Relaxed surfaces of Sc4HfN4 (R-3m)

Miller indices refer to the conventional cell with roughly a = 3.2 Å, c = 39.4 Å. A slab's termination, or an adsorbate's site, needn't be the most stable one. Unless it was free, the lattice is the bulk crystal's, which may come from another functional.

A (0001) slab with HfN2Sc2 beyond the crystal's formula (Hf2N6Sc6), relaxed in r2SCAN+rVV10:
14
Lattice="3.1932 0 0 -1.5966 2.7654 0 0 0 33.2879" pbc="T T F"
Sc 0 0 7.562
N 0 1.844 8.819
Hf 1.597 0.922 10.093
N 0 0 11.387
Sc 0 1.844 12.681
N 1.597 0.922 14.033
Sc 0 0 15.184
Sc 1.597 0.922 18.104
N 0 0 19.254
Sc 0 1.844 20.607
N 1.597 0.922 21.901
Hf 0 0 23.195
N 0 1.844 24.469
Sc 1.597 0.922 25.726

A (0001) slab with N2Sc4 beyond the crystal's formula (HfN6Sc8), relaxed in r2SCAN+rVV10:
15
Lattice="3.1932 0 0 -1.5966 2.7654 0 0 0 35.9793" pbc="T T F"
Sc 0 0 7.524
N 0 1.844 8.797
Sc 1.597 0.922 9.976
Sc 0 1.844 12.901
N 1.597 0.922 14.061
Sc 0 0 15.392
N 0 1.844 16.725
Hf 1.597 0.922 17.99
N 0 0 19.254
Sc 0 1.844 20.587
N 1.597 0.922 21.918
Sc 0 0 23.078
Sc 1.597 0.922 26.004
N 0 0 27.183
Sc 0 1.844 28.456
